Relaxed structures: F-43m AlP(110) on P21/c La2Si2O7(011)

4 cells of AlP(110) on 1 of La2Si2O7(011), with [001] along [100]; the film is strained by +2.2% and −0.8% in the plane and +0.0% along its normal. The learned potential PET-MAD placed the film on the substrate, for up to three pairs of terminations. DFT then relaxed up to 6 Å on each side of the interface, with the rest of the substrate held and the rest of the film rigid, and the same atoms of each slab alone.

The interface (40 Al, 24 La, 84 O, 40 P and 24 Si atoms), relaxed in r2SCAN+rVV10:
212
Lattice="5.4243 0 0 -0.0936 15.7818 0 0 0 53.76" pbc="T T F"
La 4.159 8.813 6.706
La 4.361 2.788 6.912
O 2.598 10.458 6.923
O 1.254 2.454 7.139
O -0.059 10.707 7.282
O 0.51 7.665 7.365
O 4.003 0.796 7.524
La 3.93 12.674 7.915
Si 1.398 10.665 8.016
O 2.923 4.249 8.11
O 0.158 4.462 8.182
O 3.037 7.548 8.23
Si 1.486 3.535 8.315
O 5.3 14.545 8.59
Si 1.482 7.847 8.656
O 1.75 12.05 8.748
Si 4.056 15.571 8.772
O 2.789 14.564 8.905
O 1.398 9.43 9.086
La 4.201 5.778 9.557
O 1.453 2.929 9.857
O 0.997 6.945 9.889
O 4.534 12.316 10.002
O 4.272 0.711 10.12
La 1.281 13.653 10.496
O 3.96 10.018 11.076
Si 1.524 3.777 11.244
O 2.748 4.847 11.242
O 3.736 7.356 11.329
Si 4.138 11.605 11.389
O 0.158 4.639 11.523
Si 4.211 0.273 11.671
O -0.082 15.005 12.021
Si 3.972 8.756 12.066
O 2.79 12.223 12.055
O 2.753 15.262 12.097
La 1.401 6.818 12.221
O -0.044 11.924 12.385
O 1.871 2.879 12.535
O 4.497 1.539 12.626
O 5.337 8.669 12.961
O 2.748 8.839 13.169
La 4.075 3.812 13.36
La 1.358 0.878 13.519
La 4.066 13.662 13.793
La 1.349 10.728 13.952
O 2.677 5.701 14.144
O 0.087 5.87 14.351
O 0.927 13.001 14.687
O 3.553 11.661 14.778
O 0.044 2.616 14.927
La 4.023 7.722 15.092
Si 1.452 5.784 15.247
O 2.578 15.059 15.216
O 2.634 2.317 15.258
O -0.011 15.317 15.292
Si 1.214 14.267 15.641
O 5.299 9.881 15.749
Si 1.278 2.92 15.94
O 1.738 7.153 16.047
Si 3.943 10.743 16.043
O 1.448 4.509 16.248
O 2.71 9.691 16.152
La 4.108 0.986 16.732
O 1.217 13.835 17.204
O 0.888 2.108 17.275
O 4.537 7.585 17.318
O 4.113 11.64 17.389
La 1.317 8.707 17.86
O 3.976 5.184 18.344
O 2.715 0.002 18.44
O 3.686 2.54 18.546
Si 1.388 14.732 18.55
Si 4.147 6.773 18.653
O 0.031 15.594 18.844
Si 4.117 11.208 18.952
Si 3.973 3.909 19.346
O 2.79 7.377 19.335
O 5.342 10.158 19.301
O 2.753 10.415 19.377
La 1.401 1.971 19.501
O 5.38 7.077 19.666
O 1.778 13.814 19.815
O 4.404 12.474 19.906
O 5.337 3.823 20.241
O 2.748 3.993 20.449
La 3.982 14.747 20.64
La 1.264 11.813 20.799
La 4.066 8.816 21.073
La 1.349 5.881 21.233
O 2.677 0.854 21.424
O 0.087 1.024 21.631
O 0.927 8.154 21.967
O 3.553 6.814 22.058
O -0.049 13.551 22.207
O 2.588 13.338 22.345
La 4.023 2.875 22.372
Si 1.448 0.922 22.503
O 2.578 10.213 22.496
O -0.036 10.464 22.559
Si 1.193 9.429 22.901
O 5.272 5.044 23.076
Si 1.255 13.853 23.139
O 1.684 2.333 23.237
O 2.713 4.845 23.346
Si 3.921 5.937 23.365
O 1.367 15.448 23.521
La 3.766 11.787 24.058
O 1.254 8.935 24.422
O 1.277 12.965 24.473
O 4.052 6.762 24.786
O 4.362 2.767 24.915
La 1.233 3.914 24.961
O 5.191 10.782 25.718
O 4.164 13.541 25.7
Si 1.083 9.813 25.784
O 2.302 10.886 25.932
O 4.311 0.447 26.111
Si 3.811 2.04 26.23
O 2.542 5.346 26.317
Si 3.983 6.028 26.276
O 2.208 2.111 26.411
O 5.314 5.161 26.412
Si 3.701 14.746 26.624
La 0.893 12.646 26.674
O 2.123 14.797 26.925
O 0.967 8.744 26.955
O 4.559 2.489 27.662
La 1.205 6.749 27.692
O 4.069 6.912 27.7
La 0.914 0.758 27.764
O 4.649 14.567 28.011
Al 3.925 2.788 29.364
P 2.576 4.668 29.496
Al 3.796 6.69 29.537
P 2.533 12.516 29.463
P 2.546 8.649 29.649
Al 3.872 14.44 29.651
P 2.871 0.724 29.807
Al 3.653 10.579 30.005
P 5.405 2.705 31.327
P -0.036 6.6 31.349
Al 1.36 4.636 31.458
Al 1.264 8.581 31.548
P -0.036 10.59 31.536
Al 1.301 12.564 31.48
P -0.035 14.519 31.461
Al 1.353 0.76 31.556
Al 4.07 2.696 33.346
P 2.693 4.65 33.416
Al 4.032 6.615 33.362
P 2.67 8.583 33.446
Al 3.974 10.576 33.448
P 2.651 12.551 33.421
Al 3.986 14.525 33.398
P 2.734 0.72 33.457
Al 1.342 0.712 35.342
P -0.009 2.681 35.342
Al 1.319 4.658 35.342
P -0.033 6.627 35.342
Al 1.295 8.603 35.342
P -0.056 10.572 35.342
Al 1.272 12.548 35.342
P -0.08 14.518 35.342
P 2.714 0.709 37.274
Al 4.042 2.685 37.274
P 2.691 4.654 37.274
Al 4.019 6.63 37.274
P 2.668 8.6 37.274
Al 3.996 10.576 37.274
P 2.644 12.545 37.274
Al 3.972 14.521 37.274
Al 1.342 0.712 39.205
P -0.009 2.681 39.205
Al 1.319 4.658 39.205
P -0.033 6.627 39.205
Al 1.295 8.603 39.205
P -0.056 10.572 39.205
Al 1.272 12.548 39.205
P -0.08 14.518 39.205
P 2.714 0.709 41.137
Al 4.042 2.685 41.137
P 2.691 4.654 41.137
Al 4.019 6.63 41.137
P 2.668 8.6 41.137
Al 3.996 10.576 41.137
P 2.644 12.545 41.137
Al 3.972 14.521 41.137
Al 1.327 0.715 43.044
Al 1.304 4.66 43.044
Al 1.28 8.606 43.044
Al 1.257 12.551 43.044
P 5.389 2.683 43.081
P 5.365 6.629 43.081
P 5.342 10.574 43.081
P 5.318 14.52 43.081
P 2.713 0.708 44.985
P 2.69 4.653 44.985
P 2.666 8.598 44.985
P 2.643 12.544 44.985
Al 4.043 2.683 45.071
Al 4.02 6.629 45.071
Al 3.996 10.574 45.071
Al 3.973 14.52 45.071
Al 0.939 0.715 46.497
Al 0.915 4.66 46.497
Al 0.892 8.606 46.497
Al 0.868 12.551 46.497
P 5.274 2.68 47.086
P 5.25 6.626 47.086
P 5.227 10.571 47.086
P 5.203 14.517 47.086

The strained slab of F-43m AlP(110) alone (40 Al and 40 P atoms), relaxed in r2SCAN+rVV10:
80
Lattice="5.4243 0 0 -0.0936 15.7818 0 0 0 30.72" pbc="T T F"
P 2.588 0.687 6.514
P 2.566 4.632 6.513
P 2.542 8.577 6.513
P 2.518 12.523 6.512
Al 3.656 2.666 7.104
Al 3.632 6.612 7.104
Al 3.609 10.558 7.104
Al 3.584 14.503 7.103
Al 1.357 0.689 8.532
Al 1.335 4.635 8.531
Al 1.311 8.581 8.531
Al 1.288 12.526 8.531
P 0.008 2.659 8.618
P -0.018 6.604 8.618
P -0.04 10.55 8.617
P -0.065 14.495 8.617
P 2.708 0.689 10.52
P 2.684 4.635 10.519
P 2.66 8.581 10.519
P 2.637 12.525 10.519
Al 4.045 2.667 10.558
Al 4.021 6.613 10.559
Al 3.999 10.558 10.558
Al 3.974 14.502 10.558
Al 1.359 0.691 12.464
P 0.008 2.66 12.465
Al 1.336 4.637 12.464
P -0.016 6.606 12.465
Al 1.312 8.582 12.464
P -0.039 10.551 12.465
Al 1.289 12.527 12.464
P -0.063 14.497 12.465
P 2.731 0.688 14.396
Al 4.059 2.664 14.396
P 2.708 4.633 14.396
Al 4.036 6.609 14.396
P 2.685 8.579 14.396
Al 4.013 10.555 14.396
P 2.661 12.524 14.396
Al 3.989 14.5 14.396
Al 1.359 0.691 16.328
P 0.008 2.66 16.328
Al 1.336 4.637 16.328
P -0.016 6.606 16.328
Al 1.312 8.582 16.328
P -0.039 10.551 16.328
Al 1.289 12.527 16.328
P -0.063 14.497 16.328
P 2.731 0.688 18.26
Al 4.059 2.664 18.259
P 2.708 4.633 18.26
Al 4.036 6.609 18.259
P 2.685 8.579 18.26
Al 4.013 10.555 18.259
P 2.661 12.524 18.26
Al 3.989 14.5 18.259
Al 1.344 0.694 20.167
P 5.406 2.662 20.204
Al 1.321 4.639 20.167
P 5.382 6.608 20.204
Al 1.297 8.585 20.167
P 5.359 10.553 20.204
Al 1.274 12.53 20.167
P 5.335 14.499 20.204
P 2.73 0.687 22.107
P 2.707 4.632 22.107
P 2.683 8.577 22.107
P 2.66 12.523 22.107
Al 4.06 2.662 22.193
Al 4.037 6.608 22.193
Al 4.013 10.553 22.193
Al 3.99 14.498 22.193
Al 0.956 0.694 23.62
Al 0.932 4.639 23.62
Al 0.909 8.585 23.62
Al 0.885 12.53 23.62
P 5.291 2.659 24.208
P 5.267 6.605 24.208
P 5.244 10.55 24.208
P 5.22 14.496 24.208
